Relaxed structures: R-3m RbLaO2(10-14) on Fm-3m LiCl(100)

4 cells of RbLaO2(10-14) on 9 of LiCl(100), with [04-4-1] along [011]; the film is strained by +2.4% and −2.1% in the plane and +0.2% along its normal. The learned potential PET-MAD placed the film on the substrate, for up to three pairs of terminations. DFT then relaxed up to 6 Å on each side of the interface, with the rest of the substrate held and the rest of the film rigid, and the same atoms of each slab alone.

The interface (72 Cl, 28 La, 72 Li, 56 O and 28 Rb atoms), relaxed in r2SCAN+rVV10:
256
Lattice="10.7818 0 0 0 10.7818 0 0 0 51.2" pbc="T T F"
Cl 0.003 3.591 6.795
Cl 3.597 3.591 6.795
Cl 7.191 3.591 6.795
Cl 0.003 7.185 6.795
Cl 3.597 7.185 6.795
Cl 7.191 7.185 6.795
Cl 0.003 10.779 6.795
Cl 3.597 10.779 6.795
Cl 7.191 10.779 6.795
Li 1.8 1.8 6.971
Li 5.394 1.8 6.971
Li 8.988 1.8 6.971
Li 1.8 5.394 6.971
Li 5.394 5.394 6.971
Li 8.988 5.394 6.971
Li 1.8 8.988 6.971
Li 5.394 8.988 6.971
Li 8.988 8.988 6.971
Li 0.009 0.006 9.335
Li 3.603 0.006 9.335
Li 7.197 0.006 9.335
Li 0.009 3.6 9.335
Li 3.603 3.6 9.335
Li 7.197 3.6 9.335
Li 0.009 7.194 9.335
Li 3.603 7.194 9.335
Li 7.197 7.194 9.335
Cl 1.797 1.794 9.401
Cl 5.391 1.794 9.401
Cl 8.985 1.794 9.401
Cl 1.797 5.388 9.401
Cl 5.391 5.388 9.401
Cl 8.985 5.388 9.401
Cl 1.797 8.982 9.401
Cl 5.391 8.982 9.401
Cl 8.985 8.982 9.401
Cl 0 0 11.92
Cl 3.594 0 11.92
Cl 7.188 0 11.92
Li 1.797 1.797 11.92
Li 5.391 1.797 11.92
Li 8.985 1.797 11.92
Cl 0 3.594 11.92
Cl 3.594 3.594 11.92
Cl 7.188 3.594 11.92
Li 1.797 5.391 11.92
Li 5.391 5.391 11.92
Li 8.985 5.391 11.92
Cl 0 7.188 11.92
Cl 3.594 7.188 11.92
Cl 7.188 7.188 11.92
Li 1.797 8.985 11.92
Li 5.391 8.985 11.92
Li 8.985 8.985 11.92
Li 0 0 14.461
Li 3.594 0 14.461
Li 7.188 0 14.461
Cl 1.797 1.797 14.461
Cl 5.391 1.797 14.461
Cl 8.985 1.797 14.461
Li 0 3.594 14.461
Li 3.594 3.594 14.461
Li 7.188 3.594 14.461
Cl 1.797 5.391 14.461
Cl 5.391 5.391 14.461
Cl 8.985 5.391 14.461
Li 0 7.188 14.461
Li 3.594 7.188 14.461
Li 7.188 7.188 14.461
Cl 1.797 8.985 14.461
Cl 5.391 8.985 14.461
Cl 8.985 8.985 14.461
Cl 0 0 17.003
Cl 3.594 0 17.003
Cl 7.188 0 17.003
Li 1.797 1.797 17.003
Li 5.391 1.797 17.003
Li 8.985 1.797 17.003
Cl 0 3.594 17.003
Cl 3.594 3.594 17.003
Cl 7.188 3.594 17.003
Li 1.797 5.391 17.003
Li 5.391 5.391 17.003
Li 8.985 5.391 17.003
Cl 0 7.188 17.003
Cl 3.594 7.188 17.003
Cl 7.188 7.188 17.003
Li 1.797 8.985 17.003
Li 5.391 8.985 17.003
Li 8.985 8.985 17.003
Li 0 0 19.544
Li 3.594 0 19.544
Li 7.188 0 19.544
Cl 1.797 1.797 19.544
Cl 5.391 1.797 19.544
Cl 8.985 1.797 19.544
Li 0 3.594 19.544
Li 3.594 3.594 19.544
Li 7.188 3.594 19.544
Cl 1.797 5.391 19.544
Cl 5.391 5.391 19.544
Cl 8.985 5.391 19.544
Li 0 7.188 19.544
Li 3.594 7.188 19.544
Li 7.188 7.188 19.544
Cl 1.797 8.985 19.544
Cl 5.391 8.985 19.544
Cl 8.985 8.985 19.544
Cl 0.027 3.593 22.044
Cl 10.766 7.186 22.047
Cl 7.186 0.02 22.07
Cl 10.774 0.031 22.115
Li 1.835 1.769 22.059
Li 8.921 1.871 22.103
Cl 3.583 3.583 22.119
Cl 7.209 3.624 22.073
Li 8.975 5.429 22.112
Li 1.748 5.45 22.09
Cl 3.584 7.161 22.067
Cl 7.168 7.208 22.09
Li 5.372 8.996 22.058
Cl 3.561 10.754 22.084
Li 5.446 1.874 22.205
Li 5.44 5.309 22.192
Li 1.704 8.921 22.168
Li 9.04 8.958 22.221
Li 0.104 3.567 24.336
Li 7.105 0.05 24.423
Li 3.585 7.174 24.401
Li 7.148 7.216 24.446
Li 10.776 0 24.51
Li 3.569 10.701 24.475
Li 3.673 3.545 24.556
Cl 5.335 1.709 24.713
Cl 9.06 5.581 24.721
Cl 5.337 8.945 24.65
Cl 1.829 1.75 24.836
Cl 9.105 1.921 24.752
Cl 1.829 5.273 24.77
Cl 5.322 5.422 24.842
Cl 1.734 8.921 24.753
Cl 8.861 9.181 24.812
Li 8.052 3.812 25.845
Li 0.153 6.775 25.75
O 7.987 4.04 27.618
O 10.77 6.839 27.567
Rb 0.344 3.71 27.689
Rb 3.071 6.542 27.747
Rb 8.291 0.981 27.84
Rb 5.649 9.22 27.909
La 5.606 3.748 28.032
La 8.35 6.506 28.02
La 0.336 9.219 28.033
O 2.673 9.528 28.049
La 3.004 1.07 28.058
O 5.329 1.425 28.101
O 3.191 3.585 28.239
O 0.47 0.842 28.263
O 5.965 6.289 28.302
O 8.592 8.882 28.327
O 5.53 3.93 30.349
O 8.29 6.553 30.322
O 2.81 1.257 30.38
O 0.163 9.295 30.351
La 0.364 1.006 30.642
Rb 8.479 3.634 30.586
La 3.049 3.707 30.64
Rb 0.433 6.358 30.582
La 5.768 6.385 30.649
Rb 3.092 9.082 30.729
La 8.475 9.07 30.66
Rb 5.763 0.988 30.751
O 8.72 0.723 30.92
O 0.616 3.448 30.904
O 3.333 6.133 30.914
O 6.047 8.806 30.934
O 0.275 1.087 33.101
O 2.971 3.782 33.101
O 5.666 6.478 33.101
O 8.361 9.173 33.101
Rb 3.214 0.859 33.363
La 8.605 0.853 33.36
La 0.519 3.548 33.36
Rb 5.909 3.554 33.363
La 3.215 6.244 33.36
Rb 8.605 6.25 33.363
Rb 0.518 8.945 33.363
La 5.91 8.939 33.36
O 6.15 0.624 33.618
O 8.845 3.319 33.618
O 0.759 6.015 33.618
O 3.455 8.71 33.618
O 8.477 0.972 35.793
O 0.39 3.667 35.793
O 3.086 6.363 35.793
O 5.781 9.058 35.793
Rb 0.634 0.744 36.055
La 6.025 0.738 36.052
Rb 3.329 3.439 36.055
La 8.72 3.433 36.052
La 0.634 6.129 36.052
Rb 6.024 6.135 36.055
La 3.33 8.824 36.052
Rb 8.72 8.83 36.055
O 3.57 0.509 36.31
O 6.265 3.204 36.31
O 8.96 5.9 36.31
O 0.874 8.595 36.31
O 5.896 0.857 38.485
O 8.592 3.552 38.485
O 0.505 6.247 38.485
O 3.201 8.943 38.485
La 3.445 0.623 38.744
Rb 8.835 0.629 38.747
Rb 0.749 3.324 38.747
La 6.14 3.318 38.744
Rb 3.444 6.02 38.747
La 8.836 6.014 38.744
La 0.749 8.709 38.744
Rb 6.139 8.715 38.747
O 0.989 0.394 39.002
O 3.685 3.089 39.002
O 6.38 5.785 39.002
O 9.076 8.48 39.002
O 3.348 0.726 41.175
O 6.043 3.421 41.175
O 8.739 6.117 41.175
O 0.652 8.812 41.175
Rb 6.269 0.506 41.414
Rb 8.965 3.201 41.414
Rb 0.878 5.896 41.414
Rb 3.574 8.592 41.414
La 0.921 0.451 41.476
La 3.617 3.147 41.476
La 6.312 5.842 41.476
La 9.008 8.538 41.476
O 9.228 0.239 41.728
O 1.142 2.935 41.728
O 3.837 5.63 41.728
O 6.532 8.325 41.728
O 0.783 0.597 43.836
O 3.478 3.292 43.836
O 6.173 5.987 43.836
O 8.869 8.683 43.836
La 9.049 0.418 44.03
La 0.962 3.113 44.03
La 3.658 5.808 44.03
La 6.353 8.504 44.03
O 6.697 0.066 44.155
O 9.393 2.762 44.155
O 1.306 5.457 44.155
O 4.002 8.153 44.155
Rb 3.703 0.376 44.358
Rb 6.398 3.072 44.358
Rb 9.094 5.767 44.358
Rb 1.007 8.463 44.358

The strained slab of R-3m RbLaO2(10-14) alone (28 La, 56 O and 28 Rb atoms), relaxed in r2SCAN+rVV10:
112
Lattice="10.7818 0 0 0 10.7818 0 0 0 30.24" pbc="T T F"
Rb 8.395 1.09 6.873
Rb 0.308 3.786 6.879
Rb 3.004 6.48 6.875
Rb 5.699 9.176 6.876
O 5.399 1.387 7.023
O 8.094 4.082 7.024
O 0.008 6.778 7.023
O 2.703 9.473 7.023
La 3.045 1.045 7.151
La 5.741 3.74 7.151
La 8.435 6.436 7.151
La 0.349 9.131 7.151
O 0.545 0.849 7.325
O 3.241 3.544 7.326
O 5.936 6.239 7.326
O 8.631 8.935 7.326
O 2.875 1.214 9.446
O 5.571 3.91 9.446
O 8.266 6.606 9.446
O 0.179 9.301 9.446
La 0.394 1 9.709
La 3.09 3.695 9.709
La 5.785 6.391 9.709
La 8.48 9.086 9.708
Rb 5.821 0.969 9.778
Rb 8.515 3.665 9.78
Rb 0.43 6.36 9.778
Rb 3.125 9.055 9.779
O 8.754 0.727 9.984
O 0.668 3.422 9.984
O 3.363 6.117 9.984
O 6.059 8.813 9.984
O 0.317 1.068 12.174
O 3.012 3.764 12.174
O 5.708 6.459 12.174
O 8.403 9.155 12.174
Rb 3.256 0.84 12.436
La 8.647 0.835 12.433
La 0.561 3.53 12.433
Rb 5.951 3.536 12.436
La 3.256 6.225 12.433
Rb 8.646 6.231 12.436
Rb 0.56 8.927 12.436
La 5.952 8.921 12.433
O 6.192 0.606 12.691
O 8.887 3.301 12.691
O 0.801 5.996 12.691
O 3.496 8.692 12.691
O 8.518 0.953 14.866
O 0.432 3.649 14.866
O 3.127 6.344 14.866
O 5.823 9.04 14.866
Rb 0.675 0.725 15.128
La 6.067 0.72 15.125
Rb 3.371 3.421 15.128
La 8.762 3.415 15.125
La 0.676 6.11 15.125
Rb 6.066 6.116 15.128
La 3.371 8.806 15.125
Rb 8.761 8.812 15.128
O 3.611 0.491 15.383
O 6.307 3.186 15.383
O 9.002 5.881 15.383
O 0.916 8.577 15.383
O 5.938 0.838 17.558
O 8.633 3.534 17.558
O 0.547 6.229 17.558
O 3.242 8.925 17.558
La 3.486 0.604 17.817
Rb 8.877 0.61 17.82
Rb 0.79 3.306 17.82
La 6.182 3.3 17.817
Rb 3.486 6.001 17.82
La 8.877 5.995 17.817
La 0.791 8.691 17.817
Rb 6.181 8.697 17.82
O 1.031 0.375 18.075
O 3.726 3.071 18.075
O 6.422 5.766 18.075
O 9.117 8.462 18.075
O 3.389 0.707 20.248
O 6.085 3.403 20.248
O 8.78 6.098 20.248
O 0.694 8.794 20.248
La 0.963 0.433 20.549
Rb 6.311 0.487 20.487
La 3.658 3.128 20.549
Rb 9.006 3.183 20.487
La 6.354 5.824 20.549
Rb 0.92 5.878 20.487
La 9.049 8.519 20.549
Rb 3.615 8.573 20.487
O 9.27 0.221 20.801
O 1.183 2.916 20.801
O 3.879 5.612 20.801
O 6.574 8.307 20.801
O 0.824 0.578 22.908
O 3.52 3.274 22.908
O 6.215 5.969 22.908
O 8.911 8.665 22.908
La 9.09 0.399 23.103
La 1.004 3.095 23.103
La 3.7 5.79 23.103
La 6.395 8.486 23.103
O 6.739 0.048 23.228
O 9.434 2.743 23.228
O 1.348 5.439 23.228
O 4.043 8.134 23.228
Rb 3.744 0.358 23.431
Rb 6.44 3.053 23.431
Rb 9.135 5.749 23.431
Rb 1.049 8.444 23.431
